Relaxed point defects in SrLa2Ta2N6 (I4/mmm)

Each is one defect in a periodic cell, named by the atoms that it adds and removes. Nearby atoms may have rearranged, and its site needn't be the most stable one. Unless it was free, the lattice is the bulk crystal's, which may come from another functional.

One interstitial N atom (La18N55Sr9Ta18, charge +2, atomic moments summing to 0.7 μB), loosely relaxed in r2SCAN:
100
Lattice="12.2364 0 0 0 12.2364 0 6.1182 6.1182 10.1844" pbc="T T T"
Sr 0.003 0.004 0.003
Sr 12.222 4.095 0
Sr 4.096 12.219 -0.001
N 7.995 6.273 1.446
N 6.278 7.99 1.451
N 8.141 2.004 1.788
N 6.126 4.037 1.754
N 10.07 4.143 1.8
N 4.043 6.115 1.754
N 2.013 8.134 1.783
N 10.21 8.165 1.791
N 4.15 10.063 1.815
N 8.174 10.2 1.779
N 4.086 2.023 1.857
N 12.217 2.066 1.852
N 2.028 4.08 1.86
N 12.259 10.198 1.85
N 2.075 12.21 1.854
N 10.206 12.255 1.853
N 12.2 6.094 2.008
N 7.501 7.49 1.971
N 6.102 12.194 1.998
Ta 2.041 2.037 2.132
Ta 6.129 2.032 2.147
Ta 10.174 2.076 2.11
Ta 5.954 5.95 2.106
Ta 2.036 6.128 2.149
Ta 10.209 6.169 2.129
Ta 2.077 10.17 2.111
Ta 6.178 10.205 2.125
Ta 10.22 10.218 2.101
La 12.241 12.235 3.64
La 4.049 4.042 3.724
La 8.153 4.062 3.746
La 12.217 4.072 3.653
La 4.066 8.143 3.743
La 12.279 8.197 3.666
La 4.072 12.228 3.653
La 8.2 12.268 3.669
La 8.385 8.394 3.94
N 5.98 5.964 4.017
N 9.968 6.174 4.018
N 6.185 9.974 4.016
N 14.334 10.114 4.025
N 10.206 10.204 4.03
N 10.124 14.329 4.024
N 14.269 14.273 4.043
N 6.182 14.371 4.049
N 14.383 6.176 4.051
N 4.087 4.095 6.133
N 12.226 4.214 6.114
N 4.217 12.212 6.113
N 12.179 12.193 6.109
N 8.17 4.149 6.168
N 12.201 8.121 6.153
N 4.156 8.181 6.166
N 8.122 12.22 6.156
N 8.112 8.096 6.266
La 6.133 6.132 6.511
La 10.182 6.136 6.549
La 14.282 6.149 6.536
La 6.137 10.182 6.547
La 14.286 10.199 6.54
La 6.139 14.283 6.532
La 10.196 14.289 6.538
La 14.289 14.288 6.506
La 10.235 10.235 6.598
Ta 16.353 12.236 8.026
Ta 12.253 12.255 8.015
Ta 16.343 16.344 8.035
Ta 12.234 16.354 8.027
Ta 12.235 8.157 8.07
Ta 16.335 8.165 8.081
Ta 8.157 12.237 8.073
Ta 8.164 16.334 8.084
Ta 8.152 8.15 8.163
N 14.302 12.26 8.232
N 12.257 14.306 8.236
N 14.287 8.18 8.335
N 12.246 10.212 8.341
N 10.207 12.253 8.345
N 8.17 14.291 8.342
N 16.345 14.294 8.301
N 14.29 16.351 8.301
N 12.248 6.135 8.436
N 16.327 6.134 8.37
N 10.207 8.175 8.406
N 8.17 10.209 8.396
N 16.316 10.213 8.357
N 6.131 12.251 8.436
N 6.13 16.331 8.371
N 10.21 16.319 8.357
N 8.176 6.119 8.465
N 6.119 8.181 8.462
Sr 14.373 14.374 9.939
Sr 14.26 10.207 10.134
Sr 10.208 14.259 10.136
Sr 14.297 6.128 10.164
Sr 10.178 10.179 10.179
Sr 6.129 14.299 10.164

One interstitial Sr atom (La18N54Sr10Ta18, charge +2), relaxed in r2SCAN:
100
Lattice="12.2364 0 0 0 12.2364 0 6.1182 6.1182 10.1844" pbc="T T T"
N 4.076 6.078 1.637
N 4.077 10.248 1.639
N 4.077 2.046 1.662
N 2.021 4.061 1.696
N 6.134 4.06 1.702
N 2.022 12.27 1.705
N 6.132 12.267 1.701
N 10.196 4.077 1.785
N 2.1 8.164 1.825
N 6.054 8.163 1.82
N 10.196 12.249 1.778
N 8.15 2.044 1.863
N 12.24 2.044 1.865
N 8.154 6.155 1.862
N 12.233 6.153 1.871
N 8.157 10.172 1.865
N 12.238 10.173 1.862
Ta 2.086 6.041 2.032
Ta 6.064 6.043 2.03
Ta 2.087 10.29 2.033
Ta 6.065 10.288 2.032
Ta 2.05 2.048 2.06
Ta 6.101 2.047 2.058
Ta 10.194 2.046 2.123
Ta 10.194 10.239 2.249
Ta 10.193 6.093 2.253
N 10.196 8.165 2.358
La 7.796 8.162 3.443
La 12.593 8.165 3.442
La 4.073 8.169 3.592
La 12.247 4.049 3.666
La 4.076 4.058 3.679
La 8.142 4.053 3.667
La 4.076 12.272 3.675
La 8.144 12.277 3.667
La 12.243 12.281 3.667
N 5.975 6.038 3.945
N 14.41 6.029 3.946
N 5.98 10.292 3.946
N 14.41 10.298 3.947
N 6.025 14.283 3.978
N 10.189 14.279 4.039
N 14.368 14.287 3.98
N 10.191 5.802 4.145
N 10.195 10.534 4.142
Sr 10.195 8.17 5.068
N 7.829 8.156 5.995
N 12.557 8.18 5.997
N 4.067 8.171 6.099
N 12.316 3.95 6.191
N 4.075 3.997 6.158
N 8.057 3.959 6.193
N 4.08 12.339 6.158
N 8.048 12.384 6.191
N 12.322 12.386 6.193
La 6.079 6.116 6.47
La 14.306 6.12 6.472
La 6.079 10.221 6.473
La 14.302 10.223 6.469
La 6.082 14.287 6.459
La 10.191 14.29 6.547
La 14.298 14.286 6.461
La 10.187 5.772 6.697
La 10.19 10.565 6.698
N 10.19 8.172 7.786
Ta 8.118 8.166 7.888
Ta 12.265 8.171 7.89
Ta 16.31 8.169 8.015
Ta 8.066 12.297 8.105
Ta 12.315 12.299 8.107
Ta 16.31 12.262 8.078
Ta 8.067 16.275 8.108
Ta 12.312 16.277 8.104
Ta 16.31 16.312 8.077
N 8.179 6.13 8.28
N 12.199 6.132 8.265
N 16.304 6.125 8.272
N 8.177 10.208 8.265
N 12.198 10.214 8.28
N 16.305 10.216 8.275
N 10.187 12.313 8.31
N 10.187 16.268 8.319
N 6.103 8.172 8.355
N 14.275 8.171 8.359
N 6.085 12.232 8.443
N 14.295 12.235 8.434
N 6.084 16.347 8.439
N 14.292 16.343 8.431
N 8.102 14.287 8.498
N 12.27 14.289 8.501
N 16.307 14.288 8.477
Sr 10.193 6.142 10.162
Sr 14.3 6.156 10.161
Sr 18.322 6.157 10.16
Sr 10.192 10.186 10.162
Sr 14.3 10.179 10.161
Sr 18.319 10.177 10.161
Sr 10.19 14.286 10.162
Sr 14.284 14.287 10.16
Sr 18.33 14.285 10.16

One interstitial La atom (La19N54Sr9Ta18, charge +3), relaxed in r2SCAN:
100
Lattice="12.2364 0 0 0 12.2364 0 6.1182 6.1182 10.1844" pbc="T T T"
N 4.081 6.064 1.644
N 4.083 10.248 1.648
N 4.081 2.04 1.675
N 6.146 4.05 1.705
N 2.02 4.052 1.702
N 2.02 12.264 1.703
N 6.144 12.262 1.702
N 10.2 4.075 1.822
N 8.167 6.158 1.847
N 2.112 8.156 1.812
N 6.053 8.157 1.809
N 12.234 10.155 1.845
N 10.201 12.237 1.817
N 8.159 2.036 1.873
N 12.24 2.038 1.87
N 12.229 6.155 1.858
N 8.172 10.155 1.855
Ta 2.091 6.028 2.022
Ta 6.068 6.026 2.022
Ta 2.093 10.29 2.023
Ta 6.071 10.289 2.024
Ta 2.05 2.039 2.062
Ta 6.109 2.04 2.065
Ta 10.198 2.039 2.149
Ta 10.197 6.085 2.254
Ta 10.2 10.232 2.25
N 10.203 8.157 2.426
La 7.771 8.154 3.421
La 12.63 8.158 3.418
La 4.08 8.16 3.583
La 8.137 4.043 3.677
La 12.259 4.044 3.673
La 4.077 4.052 3.677
La 4.081 12.266 3.678
La 8.14 12.27 3.675
La 12.259 12.273 3.676
N 5.993 6.03 3.937
N 14.405 6.023 3.937
N 5.997 10.287 3.939
N 14.402 10.29 3.938
N 6.041 14.272 3.985
N 14.356 14.277 3.983
N 10.198 14.272 4.062
N 10.189 5.846 4.164
N 10.207 10.472 4.161
La 10.2 8.163 5.068
N 7.893 8.151 5.985
N 12.501 8.167 5.985
N 4.076 8.162 6.083
N 4.074 3.999 6.16
N 8.061 3.954 6.207
N 12.33 3.959 6.205
N 4.08 12.316 6.161
N 8.054 12.366 6.206
N 12.332 12.364 6.207
La 6.081 6.098 6.468
La 14.308 6.096 6.47
La 6.08 10.217 6.472
La 14.312 10.22 6.468
La 6.088 14.276 6.463
La 14.301 14.277 6.465
La 10.193 14.281 6.563
La 10.192 5.733 6.729
La 10.197 10.588 6.728
N 10.195 8.163 7.744
Ta 8.124 8.158 7.896
Ta 12.27 8.162 7.897
Ta 16.315 8.158 7.995
Ta 16.314 12.248 8.082
Ta 8.064 12.288 8.121
Ta 12.328 12.291 8.121
Ta 8.064 16.264 8.122
Ta 12.326 16.267 8.12
Ta 16.314 16.305 8.08
N 8.191 6.126 8.297
N 12.198 6.131 8.288
N 16.31 6.118 8.272
N 6.112 8.16 8.327
N 14.276 8.161 8.327
N 8.19 10.192 8.287
N 12.197 10.197 8.299
N 16.312 10.201 8.278
N 10.193 12.31 8.329
N 10.194 16.252 8.336
N 6.089 12.217 8.446
N 14.303 12.218 8.441
N 6.087 16.342 8.441
N 14.299 16.34 8.443
N 8.104 14.278 8.501
N 12.282 14.28 8.499
N 16.312 14.278 8.473
Sr 10.199 6.137 10.175
Sr 14.312 6.154 10.166
Sr 18.32 6.151 10.166
Sr 10.197 10.179 10.175
Sr 14.31 10.164 10.166
Sr 18.319 10.162 10.165
Sr 6.102 14.276 10.152
Sr 10.198 14.277 10.167
Sr 14.288 14.278 10.154

One interstitial Ta atom (La18N54Sr9Ta19, charge +5), loosely relaxed in r2SCAN:
100
Lattice="12.2364 0 0 0 12.2364 0 6.1182 6.1182 10.1844" pbc="T T T"
N 2.004 4.05 1.709
N 6.163 4.048 1.701
N 4.082 6.055 1.721
N 4.083 10.259 1.721
N 2.004 12.266 1.7
N 6.162 12.265 1.706
N 8.187 2.036 1.796
N 12.212 2.039 1.805
N 8.193 6.2 1.8
N 12.205 6.196 1.824
N 2.125 8.158 1.797
N 6.036 8.156 1.804
N 8.197 10.114 1.813
N 12.209 10.12 1.81
N 4.082 2.038 1.861
N 10.2 4.109 1.941
N 10.2 12.205 1.942
Ta 2.088 6.02 2.021
Ta 6.073 6.018 2.017
Ta 2.088 10.296 2.02
Ta 6.074 10.298 2.02
Ta 2.029 2.038 2.076
Ta 6.131 2.041 2.076
Ta 10.196 2.04 2.174
Ta 10.192 6.095 2.264
Ta 10.2 10.221 2.262
N 10.207 8.157 2.546
La 7.715 8.153 3.408
La 12.692 8.159 3.41
La 4.075 8.16 3.564
La 8.116 4.043 3.71
La 12.283 4.041 3.698
La 4.081 4.053 3.674
La 4.08 12.261 3.673
La 8.115 12.269 3.704
La 12.279 12.274 3.702
N 6.068 6.037 3.935
N 14.334 6.035 3.939
N 6.067 10.277 3.938
N 14.33 10.283 3.938
N 6.175 14.278 3.995
N 14.23 14.272 3.995
N 10.187 14.275 4.074
N 10.168 6.1 4.226
N 10.206 10.218 4.224
Ta 10.197 8.161 4.73
N 11.73 8.148 5.957
N 4.082 8.163 6.027
N 8.664 8.176 5.962
N 8.1 3.94 6.205
N 4.084 4.024 6.168
N 12.283 3.952 6.198
N 4.081 12.292 6.17
N 8.099 12.363 6.207
N 12.294 12.377 6.2
La 6.086 6.041 6.514
La 14.309 6.041 6.513
La 6.082 10.277 6.512
La 14.313 10.278 6.516
La 6.115 14.275 6.484
La 10.196 14.272 6.548
La 14.276 14.279 6.482
La 10.19 5.842 6.711
La 10.193 10.481 6.713
Ta 8.24 8.162 7.932
Ta 12.151 8.156 7.928
Ta 16.315 8.161 7.911
N 6.189 8.159 8.036
N 14.201 8.162 8.026
Ta 8.103 12.287 8.12
Ta 12.29 12.291 8.113
Ta 16.314 12.261 8.092
Ta 8.1 16.263 8.118
Ta 12.288 16.268 8.111
Ta 16.314 16.293 8.088
N 8.153 6.135 8.236
N 12.238 10.186 8.231
N 12.239 6.133 8.251
N 16.312 6.144 8.298
N 8.15 10.186 8.262
N 16.313 10.177 8.307
N 6.096 12.217 8.413
N 14.292 12.218 8.414
N 10.197 12.268 8.378
N 6.097 16.342 8.418
N 10.192 16.288 8.376
N 14.293 16.34 8.404
N 10.196 8.162 8.497
N 8.117 14.276 8.496
N 12.269 14.281 8.491
N 16.312 14.278 8.471
Sr 6.124 14.277 10.13
Sr 14.261 14.278 10.124
Sr 14.316 6.136 10.173
Sr 18.311 6.135 10.175
Sr 10.199 6.167 10.174
Sr 10.196 10.15 10.176
Sr 14.318 10.181 10.175
Sr 18.313 10.18 10.173
Sr 10.201 14.279 10.162

One interstitial Ta atom (La18N54Sr9Ta19, charge +4, atomic moments summing to 0.4 μB), loosely relaxed in r2SCAN:
100
Lattice="12.2364 0 0 0 12.2364 0 6.1182 6.1182 10.1844" pbc="T T T"
N 2.006 4.048 1.716
N 6.156 4.05 1.703
N 4.08 6.058 1.728
N 4.082 10.259 1.728
N 2.006 12.269 1.701
N 6.154 12.266 1.712
N 8.184 2.038 1.796
N 12.211 2.039 1.809
N 8.182 6.193 1.808
N 12.207 6.185 1.828
N 2.125 8.159 1.801
N 6.037 8.157 1.811
N 8.187 10.122 1.816
N 12.209 10.132 1.811
N 4.081 2.039 1.864
N 10.194 4.108 1.938
N 10.194 12.21 1.945
Ta 2.088 6.016 2.02
Ta 6.077 6.019 2.021
Ta 2.09 10.302 2.017
Ta 6.078 10.296 2.025
Ta 2.03 2.038 2.078
Ta 6.134 2.042 2.078
Ta 10.195 2.042 2.173
Ta 10.193 6.095 2.255
Ta 10.199 10.221 2.257
N 10.205 8.158 2.5
La 7.716 8.156 3.421
La 12.694 8.163 3.398
La 4.089 8.156 3.566
La 8.121 4.047 3.706
La 12.282 4.046 3.696
La 4.077 4.056 3.678
La 4.079 12.266 3.677
La 8.118 12.27 3.7
La 12.28 12.271 3.703
N 6.077 6.029 3.946
N 14.329 6.04 3.944
N 6.077 10.282 3.947
N 14.33 10.282 3.94
N 6.169 14.285 3.999
N 14.224 14.27 3.998
N 10.194 14.279 4.076
N 10.133 6.098 4.22
N 10.167 10.221 4.219
Ta 10.223 8.153 4.715
N 11.748 8.145 5.951
N 4.074 8.156 6.023
N 8.691 8.161 5.968
N 8.109 3.948 6.208
N 4.084 4.025 6.166
N 12.285 3.951 6.193
N 4.089 12.284 6.168
N 8.114 12.358 6.207
N 12.282 12.374 6.195
La 6.079 6.041 6.518
La 14.312 6.043 6.51
La 6.084 10.283 6.52
La 14.307 10.28 6.516
La 6.116 14.277 6.49
La 10.19 14.281 6.544
La 14.274 14.278 6.489
La 10.175 5.847 6.704
La 10.18 10.474 6.702
Ta 8.243 8.161 7.932
Ta 12.153 8.157 7.929
Ta 16.316 8.159 7.91
N 6.19 8.158 8.026
N 14.206 8.161 8.03
Ta 8.105 12.291 8.127
Ta 12.282 12.289 8.113
Ta 16.312 12.261 8.093
Ta 8.104 16.263 8.125
Ta 12.281 16.271 8.109
Ta 16.31 16.294 8.09
N 8.152 6.132 8.249
N 12.239 10.183 8.233
N 12.242 6.135 8.252
N 16.314 6.142 8.303
N 8.152 10.188 8.261
N 16.314 10.172 8.303
N 6.099 12.217 8.406
N 14.292 12.214 8.402
N 10.201 12.269 8.385
N 6.098 16.339 8.407
N 10.2 16.286 8.388
N 14.292 16.339 8.404
N 10.199 8.159 8.49
N 8.119 14.277 8.502
N 12.279 14.279 8.478
N 16.315 14.277 8.458
Sr 6.115 14.275 10.139
Sr 14.273 14.275 10.134
Sr 14.313 6.136 10.172
Sr 18.311 6.133 10.175
Sr 10.201 6.163 10.17
Sr 10.197 10.154 10.173
Sr 14.316 10.183 10.173
Sr 18.313 10.18 10.171
Sr 10.202 14.278 10.163

N in place of one Sr atom (La18N55Sr8Ta18, charge +1), loosely relaxed in r2SCAN:
99
Lattice="12.2364 0 0 0 12.2364 0 6.1182 6.1182 10.1844" pbc="T T T"
Sr 4.062 4.082 0.007
Sr 8.146 4.079 0.023
Sr 0.016 8.195 0.014
Sr 8.15 8.168 0.01
Sr 4.035 12.212 0.013
Sr 12.226 4.069 0.074
Sr 8.16 12.239 0.078
N 4.072 2.031 1.679
N 2.032 8.156 1.734
N 10.2 8.155 1.698
N 4.074 10.196 1.71
N 8.137 2.042 1.804
N 2.039 4.094 1.772
N 6.105 4.088 1.751
N 10.185 4.092 1.77
N 4.078 6.123 1.784
N 8.14 6.125 1.763
N 12.228 6.113 1.823
N 6.11 8.152 1.801
N 8.136 10.193 1.792
N 6.115 12.24 1.818
Ta 6.087 2.065 2.078
N 12.234 2.087 2.097
Ta 2.038 6.127 2.076
Ta 6.117 6.109 2.091
Ta 10.166 6.134 2.081
Ta 2.046 10.188 2.142
Ta 6.095 10.192 2.076
N 12.227 10.162 2.079
N 2.069 12.24 2.056
N 10.142 12.233 2.134
Ta 2.053 2.064 2.154
Ta 10.18 2.057 2.188
Ta 10.168 10.174 2.176
La 12.236 12.236 3.518
La 12.228 4.116 3.645
La 12.225 8.134 3.632
La 4.071 8.157 3.637
La 4.094 12.244 3.639
La 8.102 12.243 3.64
La 4.063 4.102 3.671
La 8.156 4.075 3.654
La 8.123 8.154 3.67
N 6.124 6.083 4.014
N 14.292 6.144 3.996
N 10.149 6.16 4.004
N 14.47 10.033 4.043
N 6.063 10.19 3.997
N 6.039 14.329 4.001
N 10.021 9.954 4.074
N 14.491 14.434 4.058
N 10.049 14.47 4.083
N 8.174 4.024 6.129
N 12.346 8.144 6.125
N 4.081 12.166 6.135
N 12.304 12.175 6.127
N 12.32 4.153 6.163
N 4.033 4.357 6.205
N 4.172 8.022 6.211
N 7.827 8.191 6.197
N 8.068 12.175 6.163
La 6.135 6.088 6.435
La 14.225 6.102 6.413
La 6.127 10.249 6.419
La 14.23 10.237 6.438
La 10.193 6.072 6.509
La 10.172 10.207 6.499
La 6.145 14.274 6.5
La 10.164 14.303 6.532
La 14.269 14.299 6.491
Ta 12.23 8.156 8.018
Ta 12.238 12.233 8.036
Ta 16.311 12.241 8.031
Ta 8.127 16.331 8.038
Ta 8.165 8.129 8.073
N 10.152 8.187 8.132
Ta 16.215 8.243 8.073
Ta 8.116 12.227 8.077
Ta 12.249 16.347 8.075
Ta 16.333 16.296 8.092
N 8.245 6.093 8.208
N 16.278 14.313 8.184
N 6.132 16.226 8.223
N 16.435 10.148 8.332
N 12.285 10.155 8.345
N 10.198 12.155 8.299
N 8.191 14.233 8.335
N 12.313 14.267 8.309
N 10.233 16.27 8.306
N 12.192 6.141 8.388
N 14.313 8.034 8.363
N 8.002 10.126 8.419
N 14.31 12.175 8.356
N 6.088 12.27 8.398
N 14.336 16.465 8.438
N 16.701 6.185 8.833
N 6.04 7.751 8.816
N 5.676 6.551 9.297
Sr 10.192 14.275 10.171

N in place of one Sr atom (La18N55Sr8Ta18, charge -1), loosely relaxed in r2SCAN:
99
Lattice="12.2364 0 0 0 12.2364 0 6.1182 6.1182 10.1844" pbc="T T T"
N 0.93 1.8 0.36
N 12.125 1.798 1.027
N 10.339 4.021 1.722
N 12.24 6.143 1.75
N 1.945 4.027 1.793
N 6.121 4.026 1.793
N 8.187 6.014 1.824
N 2.077 8.119 1.817
N 6.147 8.107 1.841
N 10.173 8.124 1.825
N 4.104 10.162 1.849
N 8.161 10.197 1.784
N 6.12 12.245 1.846
N 8.222 2.021 1.87
N 4.078 6.046 1.872
N 10.225 12.205 1.895
Ta 10.182 2.006 2.004
N 12.242 10.107 1.955
N 2.095 12.204 2.031
Ta 2.132 2.012 2.119
N 4.07 2.036 2.138
Ta 2.011 6.096 2.116
Ta 10.219 6.108 2.101
Ta 6.136 10.162 2.129
Ta 10.218 10.181 2.137
Ta 6.169 2.035 2.185
Ta 6.136 6.089 2.15
Ta 2.005 10.178 2.159
La 4.078 4.111 3.686
La 8.223 4.05 3.689
La 12.227 4.055 3.74
La 4.032 8.138 3.664
La 8.201 8.15 3.703
La 12.229 8.129 3.7
La 4.099 12.148 3.663
La 8.194 12.208 3.67
La 12.235 12.259 3.676
N 10.421 14.293 3.936
N 10.231 6.079 4.014
N 14.203 6.086 4.025
N 10.121 10.128 4.045
N 6.164 10.176 4.039
N 13.862 14.312 4.023
N 6.148 6.019 4.055
N 14.3 10.079 4.061
N 6.304 14.314 4.07
N 3.887 3.885 6.101
N 8.375 3.949 6.125
N 3.736 8.206 6.09
N 3.991 12.34 6.116
N 8.261 12.276 6.138
N 12.179 4.114 6.193
N 12.166 8.142 6.216
N 8.392 8.203 6.184
N 12.178 12.177 6.156
La 10.184 6.133 6.532
La 14.209 6.122 6.521
La 10.166 10.143 6.532
La 6.123 10.216 6.539
La 14.223 10.159 6.519
La 6.115 14.247 6.53
La 10.22 14.275 6.474
La 14.211 14.273 6.462
La 6.115 6.092 6.633
N 6.05 8.199 7.899
Ta 16.259 8.141 7.978
Ta 16.265 12.258 8.028
Ta 8.174 16.286 8.028
Ta 16.272 16.279 8.004
N 16.255 6.095 8.129
Ta 8.114 8.134 8.11
Ta 12.194 8.145 8.144
Ta 12.212 12.21 8.067
Ta 8.181 12.253 8.052
N 6.103 16.258 8.088
Ta 12.211 16.309 8.107
N 8.153 6.093 8.2
N 16.286 10.209 8.296
N 6.101 12.247 8.267
N 12.206 14.259 8.347
N 12.207 6.104 8.43
N 8.117 10.207 8.369
N 12.208 10.189 8.411
N 10.183 12.223 8.428
N 14.244 12.232 8.373
N 8.14 14.262 8.424
N 16.304 14.264 8.446
N 14.244 16.303 8.411
N 14.225 8.146 8.467
N 10.183 16.306 8.471
N 10.168 8.143 8.554
Sr 6.082 10.335 10.062
Sr 10.178 10.208 10.17
Sr 14.278 10.188 10.153
Sr 6.113 14.31 10.169
Sr 10.184 14.26 10.181
Sr 14.277 14.26 10.169
Sr 10.148 18.302 10.176
Sr 14.304 18.321 10.152

N in place of one Sr atom (La18N55Sr8Ta18, charge -3), loosely relaxed in r2SCAN:
99
Lattice="12.2364 0 0 0 12.2364 0 6.1182 6.1182 10.1844" pbc="T T T"
Sr 0.026 4.052 0.007
Sr 4.093 4.083 0.013
Sr 8.16 4.077 0.005
Sr 0.017 8.19 0.005
Sr 4.091 8.159 0.016
Sr 8.164 8.16 0
Sr 8.13 12.235 0.023
N 10.208 4.087 1.747
N 8.164 2.032 1.77
N 2.049 4.087 1.778
N 6.131 4.079 1.804
N 4.098 6.118 1.82
N 8.161 6.118 1.796
N 12.251 6.117 1.829
N 2.044 8.149 1.76
N 10.208 8.144 1.758
N 6.137 8.15 1.831
N 4.097 10.196 1.848
N 8.162 10.2 1.758
N 4.094 2.038 1.855
N 6.112 12.237 1.855
N 12.238 2.063 1.984
N 12.235 10.167 2.018
Ta 10.202 2.045 2.145
Ta 6.137 2.055 2.125
Ta 2.071 6.12 2.112
Ta 6.122 6.112 2.142
Ta 10.198 6.112 2.084
Ta 6.136 10.177 2.125
Ta 10.197 10.191 2.148
N 2.092 12.23 2.072
Ta 2.042 2.049 2.159
Ta 2.044 10.175 2.17
N 10.16 12.236 2.16
La 4.109 12.233 3.642
La 12.247 12.236 3.557
La 4.079 4.049 3.724
La 8.199 4.068 3.682
La 12.222 4.089 3.653
La 12.221 8.137 3.655
La 4.08 8.177 3.735
La 8.192 8.165 3.684
La 8.137 12.224 3.677
N 10.181 6.116 4.004
N 14.317 6.127 4.029
N 10.083 9.983 4.046
N 6.188 10.202 4.035
N 6.19 14.29 4.037
N 10.12 14.489 4.046
N 6.137 6.086 4.055
N 14.352 10.027 4.068
N 14.315 14.424 4.058
N 4.029 3.708 6.131
N 8.327 4.04 6.146
N 4.08 8.496 6.134
N 12.155 12.245 6.113
N 12.182 4.124 6.162
N 12.143 8.102 6.159
N 8.329 8.196 6.15
N 4.104 12.243 6.184
N 8.247 12.246 6.157
La 10.211 6.116 6.511
La 14.165 6.115 6.496
La 14.351 10.139 6.548
La 6.093 10.185 6.538
La 10.195 10.181 6.503
La 6.093 14.275 6.538
La 10.196 14.287 6.508
La 14.333 14.3 6.524
La 6.233 6.12 6.566
N 16.296 6.102 7.552
Ta 12.239 12.228 8.022
Ta 16.362 8.147 8.112
Ta 8.19 8.155 8.064
Ta 12.224 8.153 8.078
Ta 8.189 12.234 8.073
Ta 16.326 12.23 8.102
N 6.145 16.29 8.149
Ta 8.186 16.31 8.057
Ta 12.233 16.306 8.083
Ta 16.344 16.301 8.078
N 8.218 6.124 8.235
N 6.166 8.23 8.165
N 14.269 8.14 8.299
N 12.253 10.203 8.346
N 14.284 12.247 8.346
N 14.278 16.378 8.346
N 12.209 6.127 8.418
N 8.182 10.222 8.394
N 6.13 12.25 8.387
N 10.221 12.26 8.412
N 8.168 14.278 8.397
N 12.264 14.287 8.356
N 10.21 8.193 8.489
N 16.321 10.192 8.457
N 16.318 14.285 8.455
N 10.213 16.31 8.467
N 16.44 6.181 8.981
Sr 10.167 6.119 10.183

N in place of one Sr atom (La18N55Sr8Ta18, charge -5), loosely relaxed in r2SCAN:
99
Lattice="12.2364 0 0 0 12.2364 0 6.1182 6.1182 10.1844" pbc="T T T"
Sr 3.981 0.037 0
N 8.151 2.015 1.706
N 2.023 8.139 1.698
N 10.186 8.123 1.744
N 6.109 4.056 1.841
N 10.201 4.057 1.817
N 4.061 6.084 1.799
N 8.134 6.077 1.807
N 12.221 6.1 1.84
N 6.084 8.127 1.78
N 4.061 10.189 1.767
N 8.13 10.173 1.771
N 6.116 12.21 1.816
Ta 1.971 1.971 1.908
N 4.134 1.995 1.932
N 1.993 4.114 1.989
N 12.218 10.136 1.996
N 10.15 12.206 2.003
Ta 6.124 2.024 2.121
N 12.186 2.04 2.144
Ta 2.039 6.128 2.128
Ta 6.096 6.099 2.148
Ta 10.165 6.107 2.12
Ta 2.027 10.142 2.144
Ta 6.095 10.168 2.104
Ta 10.166 10.155 2.145
N 2.043 12.171 2.093
Ta 10.144 2.011 2.165
La 3.961 3.946 3.644
La 12.27 4.043 3.627
La 12.237 12.215 3.551
La 4.021 12.288 3.645
La 8.143 4.034 3.68
La 4.038 8.15 3.692
La 12.235 8.125 3.67
La 8.119 12.222 3.668
La 8.141 8.156 3.751
N 10.16 6.135 4.037
N 14.274 6.253 4.046
N 6.105 10.136 4.017
N 10.094 10.052 4.045
N 6.227 14.237 4.043
N 6.119 6.152 4.062
N 14.34 9.978 4.051
N 9.951 14.321 4.063
N 14.465 14.33 4.09
N 8.202 3.83 6.113
N 3.947 3.962 6.134
N 12.251 4.047 6.143
N 12.38 8.142 6.131
N 3.865 8.226 6.124
N 8.199 8.355 6.086
N 12.273 12.238 6.116
N 8.124 12.34 6.132
N 4.015 12.228 6.158
La 14.277 14.253 6.424
La 14.249 6.117 6.506
La 6.177 10.137 6.532
La 10.063 10.078 6.536
La 14.269 10.156 6.483
La 6.105 14.236 6.508
La 10.155 14.263 6.495
La 6.097 6.115 6.627
La 10.168 6.145 6.55
N 8.161 6.066 8.028
Ta 16.261 8.144 8.032
Ta 12.249 8.153 8.048
Ta 12.219 12.213 8.028
Ta 8.133 16.26 8.01
Ta 16.278 16.281 8.033
N 6.054 8.158 8.09
Ta 8.144 12.241 8.055
Ta 16.289 12.212 8.071
Ta 12.227 16.282 8.059
N 16.255 6.098 8.176
N 10.235 8.109 8.181
N 6.092 16.267 8.179
N 12.221 6.101 8.344
Ta 8.092 8.087 8.267
N 8.118 10.251 8.251
N 10.177 12.224 8.333
N 12.203 10.176 8.369
N 16.309 10.179 8.408
N 6.094 12.235 8.36
N 14.248 12.2 8.397
N 16.294 14.246 8.409
N 12.197 14.251 8.368
N 10.178 16.319 8.36
N 14.245 16.302 8.427
N 14.26 8.14 8.48
N 8.138 14.266 8.468
N 8.21 8.204 10.179
Sr 6.157 10.095 10.173
Sr 10.107 10.106 10.181
Sr 14.259 10.176 10.183
Sr 14.251 14.248 10.179
Sr 10.177 14.258 10.178
Sr 18.334 14.278 10.18
Sr 14.278 18.332 10.179
